Relaxed structures from a DFT study of the aqueous cleavage of the Si-O bond of Si(CH=CH2)(OH)2-OSiH3 (a cluster model of a low-k film or a silane's monolayer) by HF; 3 further explicit waters

They can include metastable forms and fragments. Learned potentials proposed many of the starting structures.

The reactants' complex (2 C, 1 F, 15 H, 6 O and 2 Si atoms, singlet), relaxed in B3LYP-D4 in a continuum of water:
26
pbc="F F F"
C -1.167 3.771 -0.393
C -0.038 3.044 -0.413
Si 0.011 1.206 -0.293
O 0.806 0.678 1.053
O 0.753 0.622 -1.635
O -1.516 0.65 -0.147
Si -2.74 -0.359 -0.565
F 1.918 -1.809 -1.301
O 0.32 -3.064 -0.107
O 3.255 -0.322 0.595
O -0.31 -1.648 2.005
H -2.152 3.299 -0.309
H -1.156 4.864 -0.461
H 0.92 3.575 -0.499
H 1.752 0.378 0.953
H 1.165 -0.271 -1.598
H -3.6 0.3 -1.578
H -3.541 -0.659 0.644
H -2.2 -1.621 -1.129
H 1.162 -2.403 -0.751
H -0.489 -3.149 -0.638
H 0.06 -2.547 0.723
H 2.944 -0.972 -0.07
H 3.607 -0.853 1.325
H 0.083 -0.769 1.783
H 0.151 -1.944 2.805

The products' complex (2 C, 1 F, 15 H, 6 O and 2 Si atoms, singlet), relaxed in B3LYP-D4 in a continuum of water:
26
pbc="F F F"
C 3.3 0.136 -0.945
C 2.428 -0.734 -1.482
Si 0.651 -0.346 -1.731
O 0.165 1.033 -0.993
O -0.247 -1.638 -1.324
O 0.232 0.703 1.642
Si 1.584 0.424 2.563
F 0.385 -0.021 -3.3
O -2.777 -1.03 -0.621
O -2.566 1.553 -1.415
O -1.885 -0.839 1.962
H 4.355 -0.118 -0.794
H 2.995 1.141 -0.631
H 2.792 -1.727 -1.776
H -0.582 0.132 1.794
H -1.21 -1.505 -1.115
H 2.587 1.431 2.151
H 1.269 0.581 4.006
H 2.117 -0.942 2.335
H 0.201 1.01 0.004
H -2.869 -0.092 -0.933
H -3.56 -1.509 -0.932
H -1.593 1.533 -1.273
H -2.901 2.209 -0.784
H -2.57 -0.443 2.522
H -2.302 -0.941 1.071

An intermediate (2 C, 1 F, 15 H, 6 O and 2 Si atoms, singlet), relaxed in B3LYP-D4 in a continuum of water:
26
pbc="F F F"
C -0.96 -2.132 0.958
C -0.247 -1.214 1.633
Si 1.18 -0.186 0.969
O 0.992 1.494 0.817
O 2.651 -0.914 0.585
O 0.703 -0.368 -0.752
Si 1.503 -1.116 -1.985
F 1.758 0.07 2.616
O -1.431 0.806 -1.412
O -3.109 0.279 0.492
O -0.374 3.068 -0.869
H -1.73 -2.742 1.445
H -0.802 -2.318 -0.109
H -0.471 -1.106 2.703
H 1.195 1.958 1.643
H 3.25 -1.002 1.339
H 2.781 -0.446 -2.331
H 0.605 -1.029 -3.167
H 1.759 -2.55 -1.706
H 0.232 2.575 -0.252
H -0.579 0.264 -1.141
H -2.129 0.634 -0.69
H -3.314 1.053 1.041
H -1.121 1.778 -1.302
H 0.192 3.423 -1.572
H -2.531 -0.279 1.046

An intermediate (2 C, 1 F, 15 H, 6 O and 2 Si atoms, singlet), relaxed in B3LYP-D4 in a continuum of water:
26
pbc="F F F"
C -1.094 -2.585 1.34
C -0.505 -1.612 2.052
Si 0.852 -0.462 1.498
O 0.49 1.173 1.356
O 2.287 -1.041 0.87
O 0.28 -0.588 -0.349
Si 1.228 -0.923 -1.702
F 1.492 -0.273 3.071
O -2.127 0.017 -0.848
O -1.684 2.329 -2.128
O 0.65 2.813 -0.822
H -1.849 -3.247 1.78
H -0.845 -2.77 0.29
H -0.806 -1.508 3.104
H 0.677 1.683 2.158
H 3.014 -1.119 1.505
H 2.336 0.045 -1.816
H 0.3 -0.757 -2.846
H 1.721 -2.313 -1.659
H 0.638 2.189 -0.055
H -0.714 -0.343 -0.524
H -2.617 0.167 -0.024
H -2.278 3.07 -1.937
H -2.073 0.904 -1.301
H 1.449 2.589 -1.324
H -0.824 2.562 -1.691
